Relaxed structures: F-43m BAs(110) on Pbam PbZrO3(100)

6 cells of BAs(110) on 1 of PbZrO3(100), with [1-1-1] along [001]; the film is strained by +0.8% and −1.1% in the plane and +0.1% along its normal. The learned potential PET-MAD placed the film on the substrate, for up to three pairs of terminations. DFT then relaxed up to 6 Å on each side of the interface, with the rest of the substrate held and the rest of the film rigid, and the same atoms of each slab alone.

The strained slab of F-43m BAs(110) alone (84 As and 84 B atoms), relaxed in r2SCAN+rVV10:
168
Lattice="8.193 0 0 0 11.8044 0 0 0 35.84" pbc="T T F"
As 2.938 0.284 6.766
As 0.206 2.251 6.766
As 5.668 4.218 6.766
As 2.937 6.185 6.765
As 0.207 8.153 6.766
As 5.669 10.121 6.766
B 4.882 0.118 7.304
B 2.15 2.084 7.306
B 7.612 4.052 7.305
B 4.882 6.019 7.305
B 2.152 7.987 7.304
B 7.613 9.954 7.306
As 5.746 1.348 8.618
B 7.792 1.325 8.609
As 3.015 3.316 8.618
B 5.06 3.292 8.609
As 0.284 5.283 8.618
B 2.329 5.26 8.609
B 7.792 7.227 8.609
As 5.746 7.25 8.618
As 3.015 9.219 8.618
B 5.061 9.194 8.609
As 0.284 11.185 8.618
B 2.329 11.162 8.609
As 3.004 0.342 10.301
B 5.056 0.335 10.321
As 0.273 2.31 10.301
B 2.325 2.302 10.321
As 5.734 4.277 10.3
B 7.787 4.27 10.321
As 3.003 6.244 10.301
B 5.056 6.237 10.321
As 0.273 8.211 10.301
B 2.325 8.205 10.321
As 5.735 10.179 10.301
B 7.787 10.172 10.321
As 5.738 1.328 11.997
B 7.793 1.326 11.997
As 3.007 3.295 11.997
B 5.062 3.294 11.997
As 0.276 5.263 11.997
B 2.332 5.261 11.997
As 5.738 7.23 11.997
B 7.793 7.228 11.997
As 3.007 9.198 11.997
B 5.062 9.196 11.997
As 0.276 11.165 11.997
B 2.332 11.163 11.997
As 3.007 0.344 13.689
B 5.062 0.343 13.69
As 0.276 2.312 13.689
B 2.332 2.31 13.69
As 5.738 4.279 13.689
B 7.793 4.277 13.69
As 3.007 6.247 13.689
B 5.062 6.245 13.69
As 0.276 8.214 13.689
B 2.332 8.212 13.69
As 5.738 10.181 13.689
B 7.793 10.18 13.69
As 5.738 1.328 15.382
B 7.793 1.326 15.382
As 3.007 3.295 15.382
B 5.062 3.294 15.382
As 0.276 5.263 15.382
B 2.332 5.261 15.382
As 5.738 7.23 15.382
B 7.793 7.228 15.382
As 3.007 9.198 15.382
B 5.062 9.196 15.382
As 0.276 11.165 15.382
B 2.332 11.163 15.382
As 3.007 0.344 17.074
B 5.062 0.343 17.074
As 0.276 2.312 17.074
B 2.332 2.31 17.074
As 5.738 4.279 17.074
B 7.793 4.277 17.074
As 3.007 6.247 17.074
B 5.062 6.245 17.074
As 0.276 8.214 17.074
B 2.332 8.212 17.074
As 5.738 10.181 17.074
B 7.793 10.18 17.074
As 5.738 1.328 18.766
B 7.793 1.326 18.767
As 3.007 3.295 18.766
B 5.062 3.294 18.767
As 0.276 5.263 18.766
B 2.332 5.261 18.767
As 5.738 7.23 18.766
B 7.793 7.228 18.767
As 3.007 9.198 18.766
B 5.062 9.196 18.767
As 0.276 11.165 18.766
B 2.332 11.163 18.767
As 3.007 0.344 20.459
B 5.062 0.343 20.459
As 0.276 2.312 20.459
B 2.332 2.31 20.459
As 5.738 4.279 20.459
B 7.793 4.277 20.459
As 3.007 6.247 20.459
B 5.062 6.245 20.459
As 0.276 8.214 20.459
B 2.332 8.212 20.459
As 5.738 10.181 20.459
B 7.793 10.18 20.459
As 5.738 1.328 22.151
B 7.793 1.326 22.151
As 3.007 3.295 22.151
B 5.062 3.294 22.151
As 0.276 5.263 22.151
B 2.332 5.261 22.151
As 5.738 7.23 22.151
B 7.793 7.228 22.151
As 3.007 9.198 22.151
B 5.062 9.196 22.151
As 0.276 11.165 22.151
B 2.332 11.163 22.151
As 3.007 0.344 23.843
B 5.062 0.343 23.844
As 0.276 2.312 23.843
B 2.332 2.31 23.844
As 5.738 4.279 23.843
B 7.793 4.277 23.844
As 3.007 6.247 23.843
B 5.062 6.245 23.844
As 0.276 8.214 23.843
B 2.332 8.212 23.844
As 5.738 10.181 23.843
B 7.793 10.18 23.844
As 5.734 1.322 25.534
B 7.79 1.322 25.519
As 3.003 3.289 25.534
B 5.059 3.289 25.519
As 0.272 5.257 25.534
B 2.328 5.256 25.519
As 5.734 7.224 25.534
B 7.79 7.224 25.519
As 3.003 9.191 25.534
B 5.059 9.191 25.519
As 0.272 11.159 25.534
B 2.328 11.159 25.519
B 5.062 0.338 27.237
As 3.018 0.363 27.224
As 0.287 2.331 27.224
B 2.331 2.305 27.237
As 5.749 4.298 27.224
B 7.793 4.273 27.237
B 5.062 6.24 27.237
As 3.018 6.265 27.224
As 0.287 8.233 27.224
B 2.331 8.208 27.237
As 5.749 10.2 27.224
B 7.793 10.175 27.237
B 7.622 1.107 28.537
B 4.891 3.074 28.537
B 2.16 5.041 28.537
B 7.622 7.009 28.537
B 4.891 8.976 28.537
B 2.16 10.944 28.537
As 5.678 1.273 29.066
As 2.947 3.24 29.066
As 0.216 5.208 29.066
As 5.678 7.175 29.066
As 2.947 9.143 29.066
As 0.216 11.11 29.066

The interface (84 As, 84 B, 84 O, 28 Pb and 28 Zr atoms), relaxed in r2SCAN+rVV10:
308
Lattice="8.193 0 0 0 11.8044 0 0 0 60.48" pbc="T T F"
O 0.007 1.377 7.453
O 4.104 1.502 7.508
Zr 2.041 1.475 8.046
Zr 6.163 1.473 8.046
Pb 8.182 10.057 8.13
Pb 4.089 4.586 8.32
O 2.058 3.02 9.157
O 6.141 3.011 9.166
O 6.246 11.742 9.242
O 1.964 11.758 9.258
O 2.587 5.87 9.449
O 5.597 5.867 9.449
O 1.409 8.964 9.432
O 6.775 8.955 9.433
Pb 8.192 7.52 10.532
Pb 4.096 7.162 10.596
O 4.095 3.99 10.795
Zr 1.996 4.463 10.834
Zr 6.194 4.461 10.833
O 8.192 4.584 10.79
Zr 2.071 10.354 10.806
Zr 6.12 10.352 10.807
O 4.096 9.983 10.926
Pb 8.191 1.55 11.074
Pb 4.093 1.709 11.144
O 0 10.818 11.218
O 1.896 2.721 12.063
O 6.296 2.724 12.067
O 2.292 5.879 12.318
O 5.897 5.881 12.317
O 1.703 8.872 12.334
O 6.491 8.872 12.333
O 2.407 11.7 12.379
O 5.786 11.702 12.375
O 0 1.11 13.454
Pb 0 10.284 13.51
Pb 4.096 10.354 13.467
O 4.096 1.858 13.597
Zr 2.051 7.371 13.699
Zr 6.142 7.371 13.699
Zr 2.051 1.469 13.798
Zr 6.142 1.469 13.798
O 4.096 7.76 13.9
Pb 0 4.382 13.987
Pb 4.096 4.452 14.03
O 0 7.013 14.043
O 1.786 3.086 15.037
O 6.407 3.086 15.037
O 2.232 0 15.219
O 5.961 0 15.219
O 2.439 5.902 15.219
O 5.754 5.902 15.219
O 1.786 8.718 15.4
O 6.407 8.718 15.4
O 0 4.792 16.394
Pb 0 7.422 16.45
Pb 4.096 7.352 16.407
O 4.096 4.045 16.537
Zr 2.051 10.335 16.639
Zr 6.142 10.335 16.639
Zr 2.051 4.433 16.739
Zr 6.142 4.433 16.739
O 4.096 9.947 16.84
Pb 0 1.52 16.927
Pb 4.096 1.45 16.97
O 0 10.694 16.983
O 1.786 2.816 17.977
O 6.407 2.816 17.977
O 2.439 0 18.159
O 5.754 0 18.159
O 2.232 5.902 18.159
O 5.961 5.902 18.159
O 1.786 8.989 18.34
O 6.407 8.989 18.34
O 0 1.11 19.335
Pb 4.096 10.354 19.347
Pb 0 10.284 19.39
O 4.096 1.858 19.477
Zr 2.051 7.371 19.579
Zr 6.142 7.371 19.579
Zr 2.051 1.469 19.679
Zr 6.142 1.469 19.679
O 4.096 7.76 19.78
Pb 0 4.382 19.868
Pb 4.096 4.452 19.91
O 0 7.013 19.923
O 1.786 3.086 20.917
O 6.407 3.086 20.917
O 2.232 0 21.099
O 5.961 0 21.099
O 2.439 5.902 21.099
O 5.754 5.902 21.099
O 1.786 8.718 21.281
O 6.407 8.718 21.281
O 0 4.792 22.275
Pb 0 7.422 22.33
Pb 4.096 7.352 22.288
O 4.096 4.045 22.418
Zr 2.051 10.335 22.519
Zr 6.142 10.335 22.519
Zr 2.051 4.433 22.619
Zr 6.142 4.433 22.619
O 4.096 9.947 22.721
Pb 4.12 1.342 22.801
Pb 8.183 1.443 22.925
O 8.188 10.629 22.858
O 2.378 0.141 23.929
O 5.853 0.151 23.934
O 2.193 5.97 23.944
O 1.67 2.968 24.044
O 5.982 5.971 23.965
O 6.532 2.982 24.065
O 1.874 9.116 24.26
O 6.265 9.13 24.302
O 0.015 0.978 25.233
Pb 4.103 10.027 25.188
Pb 8.165 10.189 25.242
O 4.068 7.73 25.278
O 4.116 1.857 25.397
Zr 1.976 7.34 25.443
Zr 2.114 1.442 25.544
Zr 6.143 7.327 25.487
Zr 6.127 1.453 25.587
Pb 4.034 4.618 25.614
O 8.156 7.44 25.65
Pb 0 4.268 25.69
O 1.517 2.93 26.847
O 2.505 5.879 26.76
O 5.567 5.876 26.797
O 6.855 2.82 26.939
O 2.297 8.796 27.139
O 5.948 11.787 27.071
O 2.074 0.107 27.184
O 5.754 8.781 27.256
Pb 4.045 7.066 28.011
Zr 1.874 10.28 28.237
Pb 0.205 1.957 28.26
Zr 6.099 10.351 28.329
O 8.113 10.247 28.382
O 4.216 10.294 29.517
As 4.465 1.915 30.795
As 1.754 3.88 30.83
As 7.219 5.813 30.83
B 3.909 9.848 30.829
As 7.173 11.734 30.914
As 4.519 7.806 31.007
As 1.799 9.786 30.997
B 6.382 1.744 31.379
B 3.701 3.709 31.353
B 0.962 5.668 31.367
B 6.451 7.602 31.396
B 0.94 11.577 31.378
As 4.545 10.804 32.611
As 1.826 0.998 32.683
B 3.884 0.957 32.665
B 1.133 2.936 32.675
As 7.277 2.957 32.69
As 4.548 4.918 32.701
B 6.595 4.897 32.678
As 1.825 6.881 32.701
B 3.868 6.855 32.726
B 1.131 8.82 32.716
As 7.293 8.855 32.701
B 6.582 10.791 32.728
B 3.877 9.829 34.346
As 4.538 1.945 34.365
B 6.592 1.938 34.394
As 1.81 3.917 34.37
B 3.865 3.902 34.396
B 1.126 5.875 34.397
As 7.268 5.881 34.372
B 6.59 7.84 34.395
As 4.54 7.859 34.387
As 1.825 9.821 34.379
B 1.134 11.778 34.394
As 7.277 11.786 34.382
As 1.814 0.969 36.067
B 3.87 0.967 36.068
B 1.139 2.934 36.068
As 7.276 2.936 36.067
As 4.545 4.903 36.067
B 6.601 4.902 36.068
As 1.814 6.871 36.067
B 3.87 6.869 36.068
B 1.139 8.836 36.068
As 7.276 8.838 36.067
As 4.545 10.806 36.067
B 6.601 10.804 36.068
As 4.545 1.952 37.76
B 6.601 1.95 37.76
As 1.814 3.92 37.76
B 3.87 3.918 37.76
B 1.139 5.885 37.76
As 7.276 5.887 37.76
As 4.545 7.854 37.76
B 6.601 7.853 37.76
As 1.814 9.822 37.76
B 3.87 9.82 37.76
B 1.139 11.787 37.76
As 7.276 11.789 37.76
As 1.814 0.969 39.452
B 3.87 0.967 39.453
B 1.139 2.934 39.453
As 7.276 2.936 39.452
As 4.545 4.903 39.452
B 6.601 4.902 39.453
As 1.814 6.871 39.452
B 3.87 6.869 39.453
B 1.139 8.836 39.453
As 7.276 8.838 39.452
As 4.545 10.806 39.452
B 6.601 10.804 39.453
As 4.545 1.952 41.145
B 6.601 1.95 41.145
As 1.814 3.92 41.145
B 3.87 3.918 41.145
B 1.139 5.885 41.145
As 7.276 5.887 41.145
As 4.545 7.854 41.145
B 6.601 7.853 41.145
As 1.814 9.822 41.145
B 3.87 9.82 41.145
B 1.139 11.787 41.145
As 7.276 11.789 41.145
As 1.814 0.969 42.837
B 3.87 0.967 42.837
B 1.139 2.934 42.837
As 7.276 2.936 42.837
As 4.545 4.903 42.837
B 6.601 4.902 42.837
As 1.814 6.871 42.837
B 3.87 6.869 42.837
B 1.139 8.836 42.837
As 7.276 8.838 42.837
As 4.545 10.806 42.837
B 6.601 10.804 42.837
As 4.545 1.952 44.529
B 6.601 1.95 44.53
As 1.814 3.92 44.529
B 3.87 3.918 44.53
B 1.139 5.885 44.53
As 7.276 5.887 44.529
As 4.545 7.854 44.529
B 6.601 7.853 44.53
As 1.814 9.822 44.529
B 3.87 9.82 44.53
B 1.139 11.787 44.53
As 7.276 11.789 44.529
As 1.814 0.969 46.222
B 3.87 0.967 46.222
B 1.139 2.934 46.222
As 7.276 2.936 46.222
As 4.545 4.903 46.222
B 6.601 4.902 46.222
As 1.814 6.871 46.222
B 3.87 6.869 46.222
B 1.139 8.836 46.222
As 7.276 8.838 46.222
As 4.545 10.806 46.222
B 6.601 10.804 46.222
As 4.545 1.952 47.914
B 6.601 1.95 47.914
As 1.814 3.92 47.914
B 3.87 3.918 47.914
B 1.139 5.885 47.914
As 7.276 5.887 47.914
As 4.545 7.854 47.914
B 6.601 7.853 47.914
As 1.814 9.822 47.914
B 3.87 9.82 47.914
B 1.139 11.787 47.914
As 7.276 11.789 47.914
As 1.81 0.962 49.605
B 3.866 0.962 49.589
B 1.135 2.93 49.589
As 7.272 2.93 49.605
As 4.541 4.897 49.605
B 6.598 4.897 49.589
As 1.81 6.865 49.605
B 3.866 6.864 49.589
B 1.135 8.832 49.589
As 7.272 8.832 49.605
As 4.541 10.799 49.605
B 6.598 10.799 49.589
As 7.288 0.004 51.294
B 6.6 1.946 51.307
As 4.557 1.971 51.294
As 1.826 3.939 51.294
B 3.869 3.914 51.307
B 1.138 5.881 51.307
As 7.288 5.906 51.294
B 6.6 7.848 51.307
As 4.557 7.873 51.294
As 1.826 9.841 51.294
B 3.869 9.816 51.307
B 1.138 11.783 51.307
B 3.698 0.747 52.607
B 0.967 2.715 52.607
B 6.429 4.682 52.607
B 3.698 6.649 52.607
B 0.967 8.617 52.607
B 6.429 10.584 52.607
As 1.755 0.914 53.136
As 7.216 2.881 53.136
As 4.486 4.848 53.136
As 1.755 6.816 53.136
As 7.216 8.783 53.136
As 4.486 10.751 53.136
